Relaxed structures from a DFT study of the reaction MoO2Cl* → MoO2* + Cl* (further dissociation; following MoO2Cl2 → MoO2Cl* + Cl*; the grafted Mo is bonded to two O of the surface) on bare wurtzite ZnO(10-10)

They can include metastable forms and reference structures, such as a clean host or a free molecule. Learned potentials proposed many of the starting structures, and made any amorphous part.

A slab (Cl2MoO66Zn64), relaxed in r2SCAN+rVV10 with the first 64 atoms held:
133
Lattice="12.9027 0 0 0 10.3924 0 0 0 25" pbc="T T F"
O 1.611 1.972 6
O 4.837 1.972 6
O 8.062 1.972 6
O 11.288 1.972 6
O 1.611 7.168 6
O 4.837 7.168 6
O 8.062 7.168 6
O 11.288 7.168 6
Zn 1.607 0.163 6.344
Zn 4.833 0.163 6.344
Zn 8.059 0.163 6.344
Zn 11.284 0.163 6.344
Zn 1.607 5.359 6.344
Zn 4.833 5.359 6.344
Zn 8.059 5.359 6.344
Zn 11.284 5.359 6.344
Zn 3.224 2.578 6.815
Zn 6.45 2.578 6.815
Zn 9.675 2.578 6.815
Zn 12.901 2.578 6.815
Zn 3.224 7.774 6.815
Zn 6.45 7.774 6.815
Zn 9.675 7.774 6.815
Zn 12.901 7.774 6.815
O 3.22 4.541 6.964
O 6.446 4.541 6.964
O 9.671 4.541 6.964
O 12.897 4.541 6.964
O 3.22 9.737 6.964
O 6.446 9.737 6.964
O 9.671 9.737 6.964
O 12.897 9.737 6.964
O 0.003 1.941 8.765
O 3.228 1.941 8.765
O 6.454 1.941 8.765
O 9.68 1.941 8.765
O 0.003 7.137 8.765
O 3.228 7.137 8.765
O 6.454 7.137 8.765
O 9.68 7.137 8.765
Zn -0.001 5.179 8.878
Zn 3.225 5.179 8.878
Zn 6.45 5.179 8.878
Zn 9.676 5.179 8.878
Zn -0.001 10.376 8.878
Zn 3.225 10.376 8.878
Zn 6.45 10.376 8.878
Zn 9.676 10.376 8.878
Zn 1.616 2.556 9.675
Zn 4.841 2.556 9.675
Zn 8.067 2.556 9.675
Zn 11.293 2.556 9.675
Zn 1.616 7.752 9.675
Zn 4.841 7.752 9.675
Zn 8.067 7.752 9.675
Zn 11.293 7.752 9.675
O 1.612 4.53 9.758
O 4.838 4.53 9.758
O 8.064 4.53 9.758
O 11.289 4.53 9.758
O 1.612 9.726 9.758
O 4.838 9.726 9.758
O 8.064 9.726 9.758
O 11.289 9.726 9.758
O 1.634 1.9 11.54
O 11.27 1.927 11.536
O 4.818 1.938 11.602
O 8.082 1.956 11.592
Zn 4.827 5.146 11.641
Zn 1.65 5.184 11.616
Zn 8.017 5.205 11.605
Zn 11.3 5.222 11.595
O 4.839 7.132 11.567
O 1.585 7.159 11.583
O 8.082 7.173 11.578
O 11.271 7.18 11.572
Zn 8.033 10.379 11.591
Zn 11.353 10.359 11.602
Zn 1.621 10.323 11.664
Zn 4.841 10.354 11.665
Zn 0.012 2.569 12.406
Zn 9.72 2.647 12.441
O 0.002 4.534 12.426
O 9.665 4.583 12.441
Zn 6.457 7.796 12.447
Zn 3.171 2.56 12.546
Zn 6.445 2.557 12.479
O 3.226 4.527 12.547
O 6.451 4.521 12.538
Zn 3.216 7.751 12.476
Zn 12.858 7.768 12.542
O 9.684 9.763 12.456
Zn 9.691 7.787 12.563
O 3.242 9.716 12.584
O 12.893 9.731 12.601
O 6.489 9.762 12.608
Zn 9.658 0.296 14.102
O 12.82 1.976 14.228
Zn 0.144 5.045 14.312
Zn 9.597 5.125 14.312
O 6.391 7.156 14.331
O 6.514 1.879 14.425
O 9.736 2.182 14.44
O 3.204 7.099 14.393
O 9.68 7.149 14.409
O 12.883 7.057 14.395
Zn 0.003 0.048 14.503
O 3.125 1.917 14.462
Zn 3.222 5.1 14.521
Zn 6.364 5.175 14.454
Zn 3.227 10.349 14.54
Zn 6.574 10.292 14.559
Zn 4.809 2.627 15.001
Zn 8.029 2.862 15.037
Zn 1.558 7.903 15.007
Zn 4.782 7.957 15.01
O 11.294 4.778 15.207
O 1.626 4.468 15.28
O 4.841 4.454 15.291
O 8.028 4.691 15.288
Zn 8 7.54 15.26
O 1.573 9.727 15.297
O 8.398 9.691 15.318
O 4.909 9.775 15.319
O 11.105 10.034 15.319
Zn 1.46 2.585 15.369
Zn 11.425 2.82 15.374
Zn 11.322 6.756 15.536
Mo 9.945 9.322 16.566
O 10.951 7.928 17.01
Cl 12.796 2.224 17.145
Cl 8.032 7.798 17.49
O 9.926 0.004 17.849

A slab (Cl2MoO66Zn64), relaxed in r2SCAN+rVV10 with the first 64 atoms held:
133
Lattice="12.9027 0 0 0 10.3924 0 0 0 25" pbc="T T F"
O 1.611 1.972 6
O 4.837 1.972 6
O 8.062 1.972 6
O 11.288 1.972 6
O 1.611 7.168 6
O 4.837 7.168 6
O 8.062 7.168 6
O 11.288 7.168 6
Zn 1.607 0.163 6.344
Zn 4.833 0.163 6.344
Zn 8.059 0.163 6.344
Zn 11.284 0.163 6.344
Zn 1.607 5.359 6.344
Zn 4.833 5.359 6.344
Zn 8.059 5.359 6.344
Zn 11.284 5.359 6.344
Zn 3.224 2.578 6.815
Zn 6.45 2.578 6.815
Zn 9.675 2.578 6.815
Zn 12.901 2.578 6.815
Zn 3.224 7.774 6.815
Zn 6.45 7.774 6.815
Zn 9.675 7.774 6.815
Zn 12.901 7.774 6.815
O 3.22 4.541 6.964
O 6.446 4.541 6.964
O 9.671 4.541 6.964
O 12.897 4.541 6.964
O 3.22 9.737 6.964
O 6.446 9.737 6.964
O 9.671 9.737 6.964
O 12.897 9.737 6.964
O 0.003 1.941 8.765
O 3.228 1.941 8.765
O 6.454 1.941 8.765
O 9.68 1.941 8.765
O 0.003 7.137 8.765
O 3.228 7.137 8.765
O 6.454 7.137 8.765
O 9.68 7.137 8.765
Zn -0.001 5.179 8.878
Zn 3.225 5.179 8.878
Zn 6.45 5.179 8.878
Zn 9.676 5.179 8.878
Zn -0.001 10.376 8.878
Zn 3.225 10.376 8.878
Zn 6.45 10.376 8.878
Zn 9.676 10.376 8.878
Zn 1.616 2.556 9.675
Zn 4.841 2.556 9.675
Zn 8.067 2.556 9.675
Zn 11.293 2.556 9.675
Zn 1.616 7.752 9.675
Zn 4.841 7.752 9.675
Zn 8.067 7.752 9.675
Zn 11.293 7.752 9.675
O 1.612 4.53 9.758
O 4.838 4.53 9.758
O 8.064 4.53 9.758
O 11.289 4.53 9.758
O 1.612 9.726 9.758
O 4.838 9.726 9.758
O 8.064 9.726 9.758
O 11.289 9.726 9.758
O 8.048 1.912 11.54
O 11.304 1.924 11.534
O 1.604 1.934 11.588
O 4.867 1.952 11.592
Zn 4.844 5.144 11.65
Zn 1.65 5.183 11.612
Zn 8.018 5.196 11.61
Zn 11.307 5.19 11.608
O 4.843 7.128 11.57
O 1.6 7.158 11.572
O 8.088 7.168 11.583
O 11.298 7.156 11.562
Zn 8.051 10.336 11.638
Zn 1.617 10.352 11.633
Zn 4.835 10.367 11.649
Zn 11.271 10.359 11.614
Zn 9.671 2.607 12.372
O 9.669 4.566 12.431
Zn 3.235 2.58 12.46
Zn 6.504 2.567 12.538
Zn 12.87 2.555 12.486
O 0.021 4.509 12.451
Zn 3.228 7.772 12.46
Zn 6.457 7.779 12.468
Zn 9.718 7.758 12.534
Zn 12.879 7.786 12.499
O 3.223 4.544 12.564
O 6.454 4.534 12.555
O 3.215 9.736 12.565
O 6.441 9.741 12.567
O 9.689 9.725 12.554
O 12.879 9.765 12.573
O 9.732 2.032 14.209
Zn 0.16 5.065 14.318
Zn 9.536 5.066 14.319
O 0.031 7.074 14.333
Zn 0.035 0.083 14.398
Zn 9.561 0.122 14.361
O 3.245 1.92 14.379
O 6.477 7.123 14.378
O 9.711 7.091 14.412
O 3.211 7.151 14.385
O 6.554 1.952 14.464
O 12.808 2.04 14.458
Zn 6.463 5.136 14.517
Zn 3.242 5.176 14.518
Zn 3.206 10.342 14.521
Zn 6.439 10.378 14.523
Zn 1.628 2.699 15.021
Zn 4.889 2.724 14.998
Zn 1.572 7.949 15.001
Zn 4.86 7.928 14.984
Zn 8.11 7.927 15.005
O 11.309 4.767 15.163
Zn 8.208 2.634 15.35
Zn 11.183 2.823 15.325
O 1.643 4.52 15.342
O 4.839 4.543 15.317
O 8.057 4.515 15.313
O 4.825 9.745 15.321
O 1.537 9.778 15.324
O 8.091 9.755 15.263
Zn 11.336 6.746 15.433
O 11.238 10.035 15.452
O 11.794 7.768 17.029
Cl 9.857 2.234 17.141
Mo 11.263 9.436 17.156
O 9.705 9.37 17.762
Cl 12.652 0.194 18.503

A slab (Cl2MoO66Zn64), relaxed in r2SCAN+rVV10 with the first 64 atoms held:
133
Lattice="12.9027 0 0 0 10.3924 0 0 0 25" pbc="T T F"
O 1.611 1.972 6
O 4.837 1.972 6
O 8.062 1.972 6
O 11.288 1.972 6
O 1.611 7.168 6
O 4.837 7.168 6
O 8.062 7.168 6
O 11.288 7.168 6
Zn 1.607 0.163 6.344
Zn 4.833 0.163 6.344
Zn 8.059 0.163 6.344
Zn 11.284 0.163 6.344
Zn 1.607 5.359 6.344
Zn 4.833 5.359 6.344
Zn 8.059 5.359 6.344
Zn 11.284 5.359 6.344
Zn 3.224 2.578 6.815
Zn 6.45 2.578 6.815
Zn 9.676 2.578 6.815
Zn 12.901 2.578 6.815
Zn 3.224 7.774 6.815
Zn 6.45 7.774 6.815
Zn 9.676 7.774 6.815
Zn 12.901 7.774 6.815
O 3.22 4.541 6.964
O 6.446 4.541 6.964
O 9.672 4.541 6.964
O 12.897 4.541 6.964
O 3.22 9.737 6.964
O 6.446 9.737 6.964
O 9.672 9.737 6.964
O 12.897 9.737 6.964
O 0.003 1.941 8.765
O 3.228 1.941 8.765
O 6.454 1.941 8.765
O 9.68 1.941 8.765
O 0.003 7.137 8.765
O 3.228 7.137 8.765
O 6.454 7.137 8.765
O 9.68 7.137 8.765
Zn -0.001 5.179 8.878
Zn 3.225 5.179 8.878
Zn 6.45 5.179 8.878
Zn 9.676 5.179 8.878
Zn -0.001 10.376 8.878
Zn 3.225 10.376 8.878
Zn 6.45 10.376 8.878
Zn 9.676 10.376 8.878
Zn 1.616 2.556 9.675
Zn 4.841 2.556 9.675
Zn 8.067 2.556 9.675
Zn 11.293 2.556 9.675
Zn 1.616 7.752 9.675
Zn 4.841 7.752 9.675
Zn 8.067 7.752 9.675
Zn 11.293 7.752 9.675
O 1.612 4.53 9.758
O 4.838 4.53 9.758
O 8.064 4.53 9.758
O 11.289 4.53 9.758
O 1.612 9.726 9.758
O 4.838 9.726 9.758
O 8.064 9.726 9.758
O 11.289 9.726 9.758
O 1.67 7.114 11.525
O 11.234 7.11 11.525
Zn 1.696 0.006 11.577
Zn 11.215 0.009 11.577
O 4.829 1.922 11.569
O 8.094 1.926 11.579
O 1.619 1.956 11.564
O 11.298 1.959 11.573
Zn 1.642 5.144 11.633
Zn 11.266 5.14 11.633
Zn 4.845 5.181 11.635
Zn 8.059 5.176 11.635
O 4.811 7.168 11.602
O 8.086 7.164 11.6
Zn 4.813 10.338 11.677
Zn 8.072 10.342 11.667
Zn 0 7.707 12.311
O 12.901 9.683 12.283
Zn 6.456 2.569 12.443
Zn 0.012 2.612 12.495
Zn 3.22 2.597 12.49
Zn 9.702 2.592 12.51
O 0.002 4.549 12.479
O 6.452 4.537 12.535
O 9.655 4.551 12.55
Zn 3.181 7.773 12.548
Zn 6.449 7.786 12.462
Zn 9.717 7.766 12.538
O 3.251 4.558 12.552
O 6.448 9.747 12.583
O 9.712 9.742 12.627
O 3.18 9.746 12.653
Zn 0.057 10.34 14.004
O 0.009 7.198 14.149
O 0.037 1.861 14.346
O 3.202 1.917 14.366
O 6.462 1.941 14.374
O 9.751 1.921 14.412
Zn 0.014 5.213 14.397
O 6.448 7.151 14.391
Zn 3.214 5.208 14.495
Zn 6.453 5.164 14.484
Zn 9.685 5.188 14.487
O 3.114 7.223 14.497
O 9.77 7.206 14.484
Zn 6.437 10.366 14.547
Zn 9.719 10.369 14.539
Zn 3.138 10.371 14.605
Zn 8.106 2.738 14.971
Zn 4.817 2.751 14.964
Zn 4.816 7.931 15.017
Zn 8.079 7.932 15.014
Zn 1.619 2.714 15.24
O 1.596 4.566 15.202
O 11.317 4.582 15.2
Zn 11.35 2.733 15.27
O 4.831 4.573 15.279
O 8.073 4.562 15.279
Zn 11.442 7.65 15.347
O 4.786 9.757 15.335
O 8.101 9.76 15.326
Zn 1.45 7.75 15.354
O 11.531 9.725 15.422
O 1.309 9.795 15.463
Mo 12.727 0.21 16.709
O 11.694 1.609 16.878
Cl 0.001 7.064 17.071
Cl 1.738 1.632 17.325
O 12.61 9.8 18.162

A slab (Cl2MoO66Zn64), relaxed in r2SCAN+rVV10 with the first 64 atoms held:
133
Lattice="12.9027 0 0 0 10.3924 0 0 0 25" pbc="T T F"
O 1.611 1.972 6
O 4.837 1.972 6
O 8.062 1.972 6
O 11.288 1.972 6
O 1.611 7.168 6
O 4.837 7.168 6
O 8.062 7.168 6
O 11.288 7.168 6
Zn 1.607 0.163 6.344
Zn 4.833 0.163 6.344
Zn 8.059 0.163 6.344
Zn 11.284 0.163 6.344
Zn 1.607 5.359 6.344
Zn 4.833 5.359 6.344
Zn 8.059 5.359 6.344
Zn 11.284 5.359 6.344
Zn 3.224 2.578 6.815
Zn 6.45 2.578 6.815
Zn 9.676 2.578 6.815
Zn 12.901 2.578 6.815
Zn 3.224 7.774 6.815
Zn 6.45 7.774 6.815
Zn 9.676 7.774 6.815
Zn 12.901 7.774 6.815
O 3.22 4.541 6.964
O 6.446 4.541 6.964
O 9.672 4.541 6.964
O 12.897 4.541 6.964
O 3.22 9.737 6.964
O 6.446 9.737 6.964
O 9.672 9.737 6.964
O 12.897 9.737 6.964
O 0.003 1.941 8.765
O 3.228 1.941 8.765
O 6.454 1.941 8.765
O 9.68 1.941 8.765
O 0.003 7.137 8.765
O 3.228 7.137 8.765
O 6.454 7.137 8.765
O 9.68 7.137 8.765
Zn -0.001 5.179 8.878
Zn 3.225 5.179 8.878
Zn 6.45 5.179 8.878
Zn 9.676 5.179 8.878
Zn -0.001 10.376 8.878
Zn 3.225 10.376 8.878
Zn 6.45 10.376 8.878
Zn 9.676 10.376 8.878
Zn 1.616 2.556 9.675
Zn 4.841 2.556 9.675
Zn 8.067 2.556 9.675
Zn 11.293 2.556 9.675
Zn 1.616 7.752 9.675
Zn 4.841 7.752 9.675
Zn 8.067 7.752 9.675
Zn 11.293 7.752 9.675
O 1.612 4.53 9.758
O 4.838 4.53 9.758
O 8.064 4.53 9.758
O 11.289 4.53 9.758
O 1.612 9.726 9.758
O 4.838 9.726 9.758
O 8.064 9.726 9.758
O 11.289 9.726 9.758
O 1.605 1.923 11.528
O 4.849 1.906 11.548
O 8.057 1.934 11.609
O 11.288 1.926 11.57
Zn 1.618 5.218 11.594
Zn 4.881 5.197 11.614
Zn 8.056 5.152 11.64
Zn 11.231 5.197 11.603
O 8.08 7.144 11.592
O 1.623 7.183 11.553
O 4.807 7.178 11.604
O 11.272 7.17 11.554
Zn 4.853 10.331 11.642
Zn 1.677 10.37 11.581
Zn 11.266 10.36 11.627
Zn 8.078 10.35 11.666
Zn 0.01 2.611 12.432
Zn 3.226 2.61 12.394
O 12.886 4.547 12.374
O 3.234 4.566 12.436
Zn 6.41 2.548 12.543
Zn 9.695 2.56 12.523
O 6.451 4.517 12.531
O 9.668 4.526 12.537
Zn 9.699 7.744 12.549
Zn -0.001 7.775 12.462
Zn 6.453 7.771 12.485
O 0.034 9.77 12.544
Zn 3.175 7.754 12.578
O 3.207 9.732 12.614
O 6.456 9.738 12.59
O 9.71 9.723 12.624
Zn 0.386 0.23 14.163
O 3.147 1.974 14.221
O 12.865 7.074 14.226
O 0.126 2.119 14.35
Zn 12.777 5.042 14.254
Zn 3.32 5.092 14.332
Zn 3.477 0.132 14.408
O 9.732 1.878 14.429
O 6.438 7.101 14.391
O 6.328 1.921 14.479
Zn 6.46 5.102 14.487
Zn 9.636 5.106 14.484
O 3.114 7.121 14.476
O 9.713 7.109 14.46
Zn 9.656 10.319 14.535
Zn 6.438 10.342 14.56
Zn 8.042 2.63 15
Zn 4.785 7.827 15.041
Zn 8.064 7.885 15.035
O 1.586 4.755 15.145
Zn 11.333 2.681 15.335
O 4.84 4.541 15.258
O 8.054 4.46 15.291
O 11.269 4.545 15.255
O 8.051 9.71 15.348
Zn 4.691 2.666 15.381
Zn 1.716 2.83 15.362
Zn 11.385 7.495 15.384
O 4.808 9.661 15.35
Zn 1.472 6.794 15.481
O 11.085 9.468 15.725
O 0.965 10.152 15.93
O 11.769 1.596 16.9
Mo 12.3 10.309 16.867
Cl 3.133 2.292 17.131
Cl 12.898 7.076 17.189
O 12.379 9.779 18.461

A slab (Cl2MoO66Zn64), relaxed in r2SCAN+rVV10 with the first 64 atoms held:
133
Lattice="12.9027 0 0 0 10.3924 0 0 0 25" pbc="T T F"
O 1.611 1.972 6
O 4.837 1.972 6
O 8.062 1.972 6
O 11.288 1.972 6
O 1.611 7.168 6
O 4.837 7.168 6
O 8.062 7.168 6
O 11.288 7.168 6
Zn 1.607 0.163 6.344
Zn 4.833 0.163 6.344
Zn 8.059 0.163 6.344
Zn 11.284 0.163 6.344
Zn 1.607 5.359 6.344
Zn 4.833 5.359 6.344
Zn 8.059 5.359 6.344
Zn 11.284 5.359 6.344
Zn 3.224 2.578 6.815
Zn 6.45 2.578 6.815
Zn 9.676 2.578 6.815
Zn 12.901 2.578 6.815
Zn 3.224 7.774 6.815
Zn 6.45 7.774 6.815
Zn 9.676 7.774 6.815
Zn 12.901 7.774 6.815
O 3.22 4.541 6.964
O 6.446 4.541 6.964
O 9.672 4.541 6.964
O 12.897 4.541 6.964
O 3.22 9.737 6.964
O 6.446 9.737 6.964
O 9.672 9.737 6.964
O 12.897 9.737 6.964
O 0.003 1.941 8.765
O 3.228 1.941 8.765
O 6.454 1.941 8.765
O 9.68 1.941 8.765
O 0.003 7.137 8.765
O 3.228 7.137 8.765
O 6.454 7.137 8.765
O 9.68 7.137 8.765
Zn -0.001 5.179 8.878
Zn 3.225 5.179 8.878
Zn 6.45 5.179 8.878
Zn 9.676 5.179 8.878
Zn -0.001 10.376 8.878
Zn 3.225 10.376 8.878
Zn 6.45 10.376 8.878
Zn 9.676 10.376 8.878
Zn 1.616 2.556 9.675
Zn 4.841 2.556 9.675
Zn 8.067 2.556 9.675
Zn 11.293 2.556 9.675
Zn 1.616 7.752 9.675
Zn 4.841 7.752 9.675
Zn 8.067 7.752 9.675
Zn 11.293 7.752 9.675
O 1.612 4.53 9.758
O 4.838 4.53 9.758
O 8.064 4.53 9.758
O 11.289 4.53 9.758
O 1.612 9.726 9.758
O 4.838 9.726 9.758
O 8.064 9.726 9.758
O 11.289 9.726 9.758
O 4.846 1.919 11.548
O 1.619 1.95 11.534
O 11.245 7.141 11.54
O 1.62 7.165 11.545
Zn 1.691 0.008 11.566
O 8.065 1.923 11.611
O 11.305 1.934 11.576
Zn 1.613 5.196 11.611
Zn 4.863 5.188 11.631
Zn 8.052 5.15 11.638
Zn 11.245 5.165 11.623
O 8.07 7.143 11.589
O 4.804 7.174 11.602
Zn 4.856 10.346 11.635
Zn 11.267 10.37 11.621
Zn 8.08 10.34 11.666
Zn 3.234 2.667 12.404
O 12.889 4.573 12.449
Zn 12.879 7.75 12.405
Zn 6.416 2.543 12.54
Zn 9.703 2.542 12.526
Zn 0.025 2.64 12.452
O 6.449 4.51 12.525
O 9.658 4.504 12.525
O 3.228 4.617 12.506
Zn 9.691 7.734 12.542
Zn 6.446 7.773 12.478
O 0.042 9.737 12.472
Zn 3.172 7.748 12.551
O 3.209 9.725 12.592
O 6.454 9.74 12.59
O 9.718 9.715 12.628
Zn 0.429 0.15 14.105
O 3.192 1.944 14.192
O 12.831 7.15 14.216
O 0.16 1.999 14.321
Zn 3.539 0.117 14.371
O 9.763 1.861 14.449
Zn 12.887 5.127 14.374
O 6.423 7.081 14.378
O 9.671 7.067 14.444
O 6.341 1.924 14.478
Zn 6.443 5.077 14.48
Zn 9.639 5.053 14.469
Zn 3.2 5.171 14.462
O 3.043 7.22 14.502
Zn 9.647 10.306 14.535
Zn 6.441 10.346 14.564
Zn 8.062 2.614 15.001
Zn 4.784 7.803 15.031
Zn 8.039 7.867 15.031
O 11.292 4.514 15.214
O 1.577 4.599 15.22
O 4.804 4.573 15.246
Zn 11.415 2.651 15.291
O 8.045 4.445 15.285
O 8.049 9.692 15.347
Zn 1.749 2.734 15.351
Zn 4.688 2.694 15.359
Zn 11.309 7.397 15.392
Zn 1.393 7.587 15.42
O 4.825 9.635 15.355
O 11.012 9.4 15.795
O 0.968 9.712 15.78
O 12.003 1.467 16.792
Mo 12.347 10.143 16.825
Cl 3.179 2.089 17.097
Cl 12.838 7.009 17.15
O 12.384 9.694 18.442

A slab (Cl2MoO66Zn64), relaxed in r2SCAN+rVV10 with the first 64 atoms held:
133
Lattice="12.9027 0 0 0 10.3924 0 0 0 25" pbc="T T F"
O 1.611 1.972 6
O 4.837 1.972 6
O 8.062 1.972 6
O 11.288 1.972 6
O 1.611 7.168 6
O 4.837 7.168 6
O 8.062 7.168 6
O 11.288 7.168 6
Zn 1.607 0.163 6.344
Zn 4.833 0.163 6.344
Zn 8.059 0.163 6.344
Zn 11.284 0.163 6.344
Zn 1.607 5.359 6.344
Zn 4.833 5.359 6.344
Zn 8.059 5.359 6.344
Zn 11.284 5.359 6.344
Zn 3.224 2.578 6.815
Zn 6.45 2.578 6.815
Zn 9.676 2.578 6.815
Zn 12.901 2.578 6.815
Zn 3.224 7.774 6.815
Zn 6.45 7.774 6.815
Zn 9.676 7.774 6.815
Zn 12.901 7.774 6.815
O 3.22 4.541 6.964
O 6.446 4.541 6.964
O 9.672 4.541 6.964
O 12.897 4.541 6.964
O 3.22 9.737 6.964
O 6.446 9.737 6.964
O 9.672 9.737 6.964
O 12.897 9.737 6.964
O 0.003 1.941 8.765
O 3.228 1.941 8.765
O 6.454 1.941 8.765
O 9.68 1.941 8.765
O 0.003 7.137 8.765
O 3.228 7.137 8.765
O 6.454 7.137 8.765
O 9.68 7.137 8.765
Zn -0.001 5.179 8.878
Zn 3.225 5.179 8.878
Zn 6.45 5.179 8.878
Zn 9.676 5.179 8.878
Zn -0.001 10.376 8.878
Zn 3.225 10.376 8.878
Zn 6.45 10.376 8.878
Zn 9.676 10.376 8.878
Zn 1.616 2.556 9.675
Zn 4.841 2.556 9.675
Zn 8.067 2.556 9.675
Zn 11.293 2.556 9.675
Zn 1.616 7.752 9.675
Zn 4.841 7.752 9.675
Zn 8.067 7.752 9.675
Zn 11.293 7.752 9.675
O 1.612 4.53 9.758
O 4.838 4.53 9.758
O 8.064 4.53 9.758
O 11.289 4.53 9.758
O 1.612 9.726 9.758
O 4.838 9.726 9.758
O 8.064 9.726 9.758
O 11.289 9.726 9.758
O 11.321 7.123 11.529
O 1.61 1.935 11.57
O 4.864 1.93 11.581
O 11.268 1.945 11.566
O 8.082 1.953 11.57
Zn 1.609 5.185 11.624
Zn 4.848 5.194 11.625
Zn 8.041 5.153 11.635
Zn 11.302 5.155 11.621
O 8.05 7.131 11.577
O 1.629 7.162 11.56
O 4.805 7.18 11.613
Zn 1.611 10.364 11.648
Zn 8.01 10.386 11.586
Zn 11.328 10.384 11.579
Zn 4.865 10.345 11.657
O 9.674 9.61 12.295
Zn 3.234 2.591 12.433
Zn 0.004 7.82 12.442
Zn 12.875 2.545 12.497
Zn 6.49 2.586 12.514
Zn 9.68 2.647 12.522
O 0.012 4.499 12.48
O 3.23 4.553 12.513
O 9.675 4.594 12.522
Zn 9.719 7.64 12.484
Zn 6.452 7.785 12.479
O 6.432 4.553 12.55
Zn 3.172 7.782 12.566
O 3.223 9.761 12.596
O 6.484 9.752 12.622
O 12.885 9.797 12.622
Zn 9.656 0.017 13.977
O 12.843 7.142 14.224
O 9.692 1.908 14.341
Zn 3.377 0.06 14.445
O 0.006 1.95 14.405
O 6.495 1.946 14.404
O 3.203 2.01 14.389
Zn 3.283 5.175 14.417
Zn 12.771 5.159 14.357
O 9.76 7.109 14.418
O 6.469 7.174 14.42
Zn 12.674 0.02 14.504
Zn 9.672 5.099 14.501
Zn 6.484 5.162 14.5
O 3.14 7.17 14.498
Zn 6.564 0.008 14.585
Zn 4.884 2.765 14.99
Zn 1.572 2.891 14.978
Zn 4.804 7.929 15.036
Zn 8.136 7.874 14.998
O 1.581 4.748 15.218
O 8.062 4.518 15.29
O 11.281 4.478 15.26
O 4.845 4.587 15.299
O 8.313 9.744 15.301
O 11.002 9.713 15.28
O 4.921 9.76 15.311
Zn 11.29 2.633 15.423
Zn 8.096 2.654 15.413
Zn 11.363 7.758 15.365
Zn 1.439 7.175 15.472
Cl 1.596 9.773 15.803
Mo 9.717 0.293 16.724
O 8.357 1.433 16.904
O 11.099 1.404 16.911
Cl 12.748 7.196 17.169
O 9.701 9.606 18.015
